Relaxed structures: amorphous Hf56Ti33Bi11 oxide

A learned potential made each cell by melting and quenching, and DFT then relaxed it at 0 K.

A cell of the glass, with its volume free (Bi4Hf19O66Ti11), relaxed in r2SCAN+rVV10:
100
Lattice="10.6605 0 0 0 10.6605 0 0 0 10.6605" pbc="T T T"
O 1.098 2.086 0.005
O 7.461 5.589 0.118
O 3.586 1.661 0.594
Hf 4.632 8.762 0.598
O 10.459 4.192 0.789
Ti 2.667 3.125 1.025
O 6.333 7.793 0.964
O 9.3 0.696 1.11
O 8.913 7.468 1.059
Hf 9.957 9.373 1.153
Hf 5.676 5.644 1.322
Hf 10.377 6.12 1.42
Ti 2.923 6.386 1.53
O 2.71 8.268 1.535
Hf 10.517 2.237 1.628
O 3.716 4.485 1.646
O 1.184 10.44 1.781
O 6.893 0.79 1.913
O 6.18 3.816 2.057
O 4.161 10.102 2.166
O 8.848 2.897 2.475
O 0.082 7.927 2.483
Bi 5.053 1.505 2.643
O 1.632 2.727 2.581
O 1.455 5.873 2.635
O 4.347 6.639 2.593
O 7.065 6.119 2.707
O 8.554 9.461 2.735
Ti 2.596 9.559 3.012
Ti 8.23 7.637 3.133
O 9.408 5.703 3.199
Hf 8.39 0.833 3.341
Hf 7.662 4.253 3.266
O 10.368 1.251 3.542
O 2.717 0.579 4.095
O 7.176 2.304 4.222
Hf 0.404 6.752 4.242
O 6.856 7.974 4.321
O 3.513 8.572 4.357
Hf 1.291 1.975 4.547
O 5.342 0.184 4.592
O 9.329 7.775 4.761
O 1.152 8.622 4.754
O 4.556 2.785 4.945
Bi 3.797 4.95 4.927
O 1.849 3.955 4.993
O 6.705 4.751 5.075
Hf 5.351 8.836 5.151
O 8.544 10.514 5.177
O 1.954 6.293 5.637
Ti 3.961 0.916 5.741
O 10.075 5.511 5.773
Hf 10.189 9.399 5.787
O 0.58 0.446 5.941
Hf 6.356 2.853 5.946
O 10.448 2.957 6.133
O 2.517 1.895 6.307
Bi 7.858 6.18 6.378
O 4.66 7.295 6.421
Hf 2.608 8.138 6.394
Ti 0.878 4.723 6.494
O 7.841 1.711 6.697
O 3.755 9.924 6.701
O 6.269 9.469 6.84
Ti 7.786 10.468 7.026
O 4.088 4.769 7.135
O 5.14 1.485 7.183
O 7.478 4.021 7.308
O 0.781 8.519 7.292
Ti 9.165 2.764 7.441
O 8.969 9.213 7.379
Ti 0.992 1.449 7.483
O 1.384 3.367 7.95
O 0.811 5.789 8.047
O 9.951 1.369 8.255
O 2.866 7.392 8.289
O 6.893 6.345 8.375
Bi 3.725 3.131 8.533
Hf 4.65 6.495 8.476
Hf 5.176 10.196 8.524
O 2.081 0.7 8.615
O 7.078 0.256 8.692
O 9.393 4.012 8.866
Ti 0.609 7.632 8.969
O 9.55 7.243 9.165
O 5.599 8.305 9.184
Hf 7.296 4.201 9.399
O 5.267 4.522 9.433
Hf 0.646 4.453 9.574
O 3.531 9.731 9.828
Hf 7.636 7.609 10.012
O 7.392 2.376 10.137
O 2.58 4.181 10.103
O 0.636 9.219 10.145
O 8.327 9.516 10.437
Hf 2.005 0.136 10.544
O 1.063 6.366 10.555
O 4.178 6.649 10.644
O 5.692 10.507 10.585
Ti 7.422 0.561 10.651

A cell of the glass, with its volume free (Bi4Hf19O66Ti11), relaxed in r2SCAN+rVV10:
100
Lattice="10.779 0 0 0 10.779 0 0 0 10.779" pbc="T T T"
Hf 10.306 9.121 0.082
O 0.806 7.372 0.205
Ti 7.219 9.678 0.238
O 5.757 2.838 0.283
O 0.613 4.627 0.433
Hf 7.862 6.289 0.355
O 3.753 8.423 0.366
O 1.107 10.237 0.556
O 3.001 6.078 0.722
O 8.499 8.228 0.67
O 2.908 2.867 0.856
O 7.931 4.256 0.973
O 6.841 0.435 1.091
Ti 0.688 2.843 1.084
O 6.024 5.789 1.142
O 6.076 8.858 1.461
Ti 6.034 3.972 1.685
Hf 1.336 5.938 1.911
O 3.257 10.502 1.86
O 9.179 6.104 2.044
Bi 4.527 7.163 2.036
O 10.18 9.58 2.215
O 10.021 2.895 2.275
O 1.476 1.649 2.409
Hf 5.247 10.534 2.393
Ti 3.312 2.872 2.697
O 1.604 4.112 2.749
O 4.498 4.289 2.69
Hf 1.184 10.47 2.679
O 7.187 3.013 2.914
Ti 8.614 4.477 2.905
O 4.788 1.681 2.995
O 0.444 7.343 3.058
O 2.728 6.631 3.298
Bi 9.201 7.902 3.348
O 7.373 5.4 3.852
O 4.534 9.285 3.871
Hf 0.51 2.804 4.024
O 6.653 10.611 3.952
O 10.056 4.575 4.089
O 0.165 0.782 4.328
O 1.599 9.486 4.418
Hf 6.571 1.844 4.45
O 2.597 2.599 4.499
Hf 1.625 7.353 4.831
Bi 5.511 5.558 5.161
O 5.497 3.3 5.306
O 10.197 7.15 5.325
Ti 5.623 9.641 5.26
O 8.146 1.849 5.559
O 1.364 5.488 5.613
O 6.095 7.927 5.635
O 5.135 0.801 5.876
Ti 10.453 5.021 5.873
O 10.77 3.11 6.01
O 3.358 7.337 5.963
Hf 0.682 10.583 5.969
Hf 3.809 2.44 6.137
O 9.684 9.629 6.317
O 8.587 4.521 6.434
O 3.718 4.416 6.64
O 1.994 1.149 6.816
O 1.246 8.582 6.754
O 6.955 9.94 6.887
O 6.279 5.859 7.132
Ti 10.123 7.917 7.086
Hf 8.828 2.649 7.214
O 4.527 9.449 7.284
O 8.285 7.736 7.489
Ti 3.086 8.27 7.458
O 10.28 6.056 7.599
O 10.145 0.921 7.674
Hf 6.195 7.907 7.76
O 4.567 2.1 8.005
Hf 5.63 0.362 8.054
Hf 8.111 5.576 8.103
Hf 8.646 10.177 8.094
Ti 3.563 5.222 8.225
O 7.527 1.195 8.359
O 10.347 3.543 8.44
Hf 0.985 2.028 8.48
O 4.242 7.131 8.477
O 1.968 6.313 8.702
O 2.165 3.723 8.804
O 7.751 3.669 8.767
O 10.191 8.845 8.816
O 2.377 9.007 9.168
O 6.638 9.486 9.229
Hf 0.382 5.123 9.289
O 4.559 4.493 9.431
O 6.904 6.734 9.415
O 2.396 1.2 9.59
Hf 3.971 2.611 9.917
O 9.288 5.739 9.85
O 4.761 0.486 9.984
Ti 2.52 7.371 10.216
O 8.877 10.483 10.231
O 0.05 2.029 10.429
Bi 7.963 2.314 10.545
Hf 3.018 10.326 10.595

A cell of the glass, with its volume free (Bi4Hf19O66Ti11), relaxed in r2SCAN+rVV10:
100
Lattice="10.8035 0 0 0 10.8035 0 0 0 10.8035" pbc="T T T"
Hf 8.04 7.466 0.003
O 0.557 5.27 0.093
Hf 0.263 10.05 0.097
O 9.839 8.289 0.244
O 10.315 1.313 0.274
O 2.688 3.325 0.51
O 8.747 5.611 0.659
Ti 4.553 6.213 0.721
Bi 7.014 4.038 1.014
O 2.017 0.263 1.082
Bi 0.646 7.127 1.547
Hf 8.654 0.88 1.605
O 4.555 7.796 1.579
O 7.246 10.177 1.558
O 4.92 4.625 1.689
O 4.726 10.433 1.684
O 7.4 7.535 1.927
O 10.126 10.268 1.884
O 2.652 5.961 1.994
O 6.932 2.063 2.078
Hf 3.11 3.923 2.381
O 9.306 2.713 2.529
Hf 6.01 8.959 2.679
O 2.003 8.692 2.836
Hf 3.011 10.526 2.795
O 7.278 4.923 3.001
O 3.343 1.996 3.177
O 1.248 3.455 3.219
O 9.983 5.51 3.237
Hf 8.392 6.818 3.533
Hf 3.434 7.276 3.489
O 9.998 8.049 3.534
O 8.617 0.468 3.735
Ti 10.178 3.803 3.658
O 5.454 7.011 3.737
O 1.078 0.393 3.802
O 4.297 9.211 3.854
Hf 10.235 9.978 3.854
Hf 7.477 2.267 3.995
O 3.697 5.089 4.138
O 7.436 8.824 4.211
O 6.081 0.609 4.415
Ti 1.638 2.046 4.408
O 5.673 3.174 4.361
Hf 5.823 5.233 4.482
O 8.726 3.652 4.863
O 3.27 0.3 5.002
Ti 4.659 1.669 5.009
O 0.097 2.555 5.317
O 7.514 6.169 5.27
O 3.059 7.675 5.432
O 1.463 5.357 5.634
Hf 7.436 10.249 5.6
O 2.884 2.845 5.677
Ti 3.72 9.327 5.798
O 9.637 10.071 5.803
O 7.932 1.5 6.041
Ti 3.103 4.656 5.962
O 4.942 5.194 6.38
O 5.477 9.551 6.357
Ti 9.2 2.706 6.506
O 5.229 1.902 6.64
O 9.929 6.793 6.567
Hf 8.145 6.021 7.181
Ti 0.747 6.127 7.151
O 2.607 9.794 7.205
O 7.773 9.054 7.288
O 8.388 4.099 7.385
Bi 1.612 1.104 7.549
Bi 9.877 8.99 7.667
O 2.866 4.926 7.833
O 10.043 1.792 7.859
O 6.488 6.813 7.947
O 1.347 7.504 8.098
O 4.187 7.668 8.199
Hf 5.87 8.881 8.29
O 0.244 4.883 8.415
Hf 4.877 5.632 8.446
O 3.526 1.43 8.46
Ti 5.283 1.918 8.495
O 6.208 0.307 8.633
O 5.502 3.758 8.838
O 8.877 6.526 9.082
Hf 2.708 8.793 9.05
O 1.507 2.536 9.265
O 9.749 10.418 9.342
O 1.641 10.688 9.381
Ti 9.318 1.534 9.609
Hf 1.917 4.458 9.652
O 4.412 9.674 9.746
O 9.053 3.406 9.962
Ti 9.726 5.043 9.988
O 6.917 8.926 10.034
O 3.459 5.811 10.088
O 7.756 1.147 10.537
Hf 2.85 1.44 10.471
O 4.861 1.639 10.539
O 6.046 6.179 10.497
O 1.621 8.456 10.764
Hf 5.967 10.739 10.788

A cell of the glass, with its volume free (Bi4Hf19O66Ti11), relaxed in r2SCAN+rVV10:
100
Lattice="10.7941 0 0 0 10.7941 0 0 0 10.7941" pbc="T T T"
O 3.544 3.986 0.1
O 0.623 8.922 0.109
O 8.376 10.533 0.085
Hf 10.71 2.63 0.169
O 2.199 6.656 0.346
O 10.149 6.559 0.508
Bi 3.408 1.827 0.595
Ti 3.829 5.677 0.931
O 7.5 2.737 1.129
O 8.467 8.433 1.397
Hf 2.27 8.609 1.383
O 9.696 1.31 1.522
Hf 6.439 7.96 1.506
O 10.068 3.985 1.616
O 7.385 6.069 1.624
O 4.196 7.631 1.592
O 1.302 2.258 1.706
Ti 8.438 10.43 1.981
Hf 9.357 5.889 2.22
O 5.06 5.229 2.35
O 6.588 9.839 2.291
O 4.476 2.291 2.439
O 2.691 4.727 2.363
O 1.758 10.371 2.376
Ti 8.596 2.601 2.593
Ti 0.337 0.662 2.786
O 9.911 10.058 2.954
O 7.802 1.087 3.232
Hf 0.991 3.834 3.188
O 0.324 5.721 3.241
O 8.29 4.378 3.3
O 1.845 7.875 3.259
Ti 4.085 3.804 3.395
Ti 6.68 5.307 3.354
O 3.965 9.655 3.37
O 6.364 7.358 3.549
O 10.306 2.356 3.744
O 9.205 7.255 3.791
Bi 5.612 0.261 3.905
Bi 4.012 7.488 4.009
O 2.618 3.161 4.339
O 5.817 3.877 4.325
O 1.05 0.682 4.499
Ti 2.427 10.092 4.524
Hf 0.368 7.245 4.614
O 3.863 5.255 5.021
O 7.161 5.811 5.191
Hf 7.744 7.78 5.152
O 0.653 9.186 5.2
O 6.722 9.563 5.222
O 0.546 4.067 5.307
O 3.41 0.528 5.354
O 3.138 8.688 5.678
Hf 0.266 2.09 5.776
O 1.597 6.386 5.958
Hf 2.369 4.42 6.175
Hf 5.574 5.032 6.161
O 9.773 7.572 6.249
O 5.699 0.979 6.574
O 8.871 10.237 6.64
O 4.902 6.905 6.72
Ti 10.558 9.428 6.792
O 9.474 2.215 6.875
O 1.945 2.526 6.883
O 4.402 3.51 6.919
Ti 6.886 10.501 6.971
O 7.454 7.491 7.125
O 0.499 0.316 7.219
Hf 3.726 1.497 7.162
Hf 2.906 7.436 7.269
Ti 9.062 6.68 7.848
O 1.366 8.673 7.822
O 8.86 4.962 7.922
O 2.905 5.378 8.022
O 5.892 9.389 7.996
O 6.154 5.222 8.156
Hf 9.54 0.954 8.35
O 3.218 10.657 8.293
O 7.538 0.67 8.529
Hf 5.947 7.297 8.615
O 10.017 9.678 8.845
O 10.617 6.972 8.903
O 3.942 7.966 8.914
Hf 4.425 4.161 9.037
O 3.733 2.273 9.073
Hf 1.391 10.114 9.244
O 6.21 3.075 9.544
O 8.071 7.203 9.46
Hf 4.624 9.822 9.597
O 0.511 1.102 9.748
O 9.011 2.485 9.766
Bi 7.769 4.522 9.796
O 0.618 4.271 10.018
Ti 0.722 6.025 10.18
O 5.048 5.869 10.293
Hf 7.119 1.425 10.392
O 5.974 8.5 10.426
Hf 9.448 8.48 10.42
O 5.354 0.577 10.698
O 2.933 9.903 10.723

A cell of the glass, with its volume free (Bi2Hf19O65Ti12), relaxed in r2SCAN+rVV10:
98
Lattice="10.5728 0 0 0 10.5728 0 0 0 10.5728" pbc="T T T"
O 5.005 6.154 0.2
O 1.175 8.855 0.322
O 5.864 0.654 0.623
O 8.089 6.051 0.572
O 5.186 8.943 0.622
O 4.119 2.987 0.653
O 6.797 3.221 0.744
O 1.68 2.314 0.76
O 9.835 0.971 0.969
Hf 1.248 6.509 1.107
Hf 8.684 4.172 1.177
Ti 10.218 9.554 1.185
O 2.521 4.785 1.407
O 8.397 9.04 1.491
Ti 5.731 2.04 1.943
O 10.223 5.338 1.939
O 2.767 7.391 2.03
O 10.455 7.834 2.024
Hf 6.492 9.576 2.052
Ti 2.686 3.077 2.262
Bi 2.936 9.454 2.27
Bi 5.391 5.578 2.424
Hf 8.646 7.008 2.366
Ti 10.227 1.587 2.728
O 8.885 2.885 2.736
O 6.56 7.454 2.651
O 0.434 10.299 2.735
O 4.106 1.73 2.879
O 7.633 5.15 2.865
O 6.812 0.831 2.957
O 1.173 2.435 3.208
O 6.027 3.4 3.293
O 4.879 9.355 3.298
O 3.486 3.912 3.816
O 1.543 6.192 4.202
O 7.429 9.109 4.246
Ti 7.855 3.838 4.262
O 4.599 6.431 4.294
O 9.226 6.691 4.283
O 9.464 0.827 4.354
O 2.332 9.823 4.418
Hf 5.65 8.062 4.711
Ti 0.045 5.468 4.82
Ti 0.519 10.329 4.804
Hf 4.892 2.607 4.89
Hf 7.491 0.46 4.98
O 9.619 3.826 5.067
O 7.067 2.415 5.214
Hf 3.068 5.327 5.2
O 5.326 0.593 5.398
O 10.355 8.918 5.459
O 1.484 4.174 5.778
O 7.549 4.844 5.763
Hf 3.389 0.065 5.944
O 4.831 4.336 6.043
Hf 8.739 7.84 5.971
O 4.219 8.62 6.044
O 3.309 2.11 6.135
O 6.795 7.193 6.142
O 1.246 0.733 6.188
O 10.135 6.155 6.507
O 7.997 9.93 6.618
O 2.771 6.247 7.045
Hf 1.465 2.658 7.139
Hf 9.048 3.979 7.129
Hf 6.159 5.197 7.28
O 9.882 2.15 7.45
Ti 3.495 7.95 7.621
O 7.224 3.258 7.745
O 3.16 10.07 7.823
O 1.498 8.175 7.906
O 9.016 7.976 7.982
O 0.343 4.274 8.066
O 5.082 6.833 8.109
Hf 0.979 6.178 8.17
O 8.051 5.506 8.291
O 5.891 9.606 8.578
Hf 7.937 9.656 8.579
O 2.713 3.39 8.785
O 1.27 1.272 8.895
O 5.331 4.282 8.971
O 4.695 1.499 9.079
Hf 1.506 9.745 9.13
O 7.859 1.042 9.201
Hf 6.378 2.553 9.42
Ti 8.617 6.733 9.445
O 3.709 8.416 9.43
O 9.953 10.019 9.448
Hf 9.81 1.592 9.472
O 2.23 6.077 9.793
Ti 5.416 7.62 9.821
O 7.299 8.033 9.79
Ti 4.733 10.315 9.76
O 10.398 6.6 9.858
Ti 2.792 1.927 10.014
O 9.226 3.388 10.038
Hf 3.666 4.722 10.104
O 2.961 0.094 10.415

A cell of the glass, with its volume free (Bi4Hf19O66Ti11), relaxed in r2SCAN+rVV10:
100
Lattice="10.7985 0 0 0 10.7985 0 0 0 10.7985" pbc="T T T"
O 10.132 7.427 0.014
O 2.257 10.308 0.042
O 5.038 0.137 0.158
O 4.435 7.818 0.164
O 10.58 9.921 0.419
O 7.493 2.57 0.552
Ti 2.528 3.817 0.556
Ti 0.787 0.632 0.74
O 4.639 2.834 0.808
O 0.943 4.667 0.81
Hf 8.786 8.936 0.797
O 7.881 10.654 1.044
O 3.656 5.235 1.069
O 1.654 7.44 1.093
O 2.035 2.151 1.223
O 7.031 7.841 1.225
O 10.152 1.814 1.515
Bi 5.775 4.501 1.517
O 9.146 5.007 1.626
Hf 10.723 6.309 1.595
Hf 3.552 7.181 1.743
Hf 8.255 1.353 2.237
Bi 4.34 0.382 2.317
O 9.763 8.07 2.391
O 1.167 0.344 2.614
O 4.686 8.893 2.65
O 5.152 6.361 2.785
Ti 1.057 2.242 2.968
Ti 6.332 7.956 2.976
O 6.258 1.028 3.111
O 2.39 3.567 3.225
O 9.28 0.053 3.548
O 7.742 3.054 3.501
O 5.34 3.916 3.548
O 0.018 5.906 3.594
O 10.424 3.193 3.663
Hf 8.918 4.679 3.708
O 2.46 7.516 3.667
Bi 0.119 9.295 3.822
O 7.496 6.229 3.932
O 7.299 9.062 3.96
O 3.251 10.204 4.416
Ti 3.725 8.477 4.66
O 4.051 1.763 4.752
O 1.468 1.871 4.831
Hf 6.045 2.374 4.778
O 3.292 5.465 4.84
Hf 5.283 5.545 4.81
Ti 1.455 5.995 4.789
O 5.447 7.636 4.886
Ti 2.963 3.438 4.978
Hf 8.339 10.424 5.308
O 9.393 8.668 5.374
O 9.014 1.65 5.632
Hf 10.565 2.958 5.713
O 1.345 4.317 5.688
O 9.308 4.496 5.66
Hf 7.668 7.426 5.662
O 6.631 0.668 5.897
Hf 2.711 0.542 5.994
O 4.716 3.813 5.985
O 0.793 10.358 5.977
O 1.011 6.96 6.157
O 3.254 8.331 6.335
O 6.491 5.812 6.39
O 7.039 3.165 6.464
O 7.072 9.064 6.626
O 2.79 2.5 6.953
O 8.65 6.622 7.205
O 4.309 10.728 7.157
O 9.003 0.009 7.345
Ti 7.976 1.832 7.309
Ti 6.049 10.335 7.438
O 0.263 1.937 7.455
Ti 0.013 10.648 7.574
Hf 2.392 7.087 7.689
O 3.594 5.58 7.903
Hf 4.121 3.704 8.015
Hf 7.48 4.88 7.956
O 1.993 0.231 8.149
O 6.735 0.909 8.543
O 8.608 3.036 8.457
Ti 1.722 2.036 8.639
O 10.731 9.125 8.608
Hf 9.636 7.2 8.811
O 5.895 3.585 8.936
O 5.451 9.277 8.875
O 0.86 6.793 8.96
O 2.75 8.583 8.995
O 3.972 1.676 9.146
O 6.411 6.131 9.153
O 8.974 5.361 9.389
Hf 3.724 10.382 9.37
O 2.466 3.641 9.48
O 8.148 8.434 9.683
O 0.517 1.63 9.943
Hf 6.203 7.804 10.039
Hf 5.834 1.885 10.21
Hf 1.142 8.576 10.267
Bi 9.5 3.542 10.64
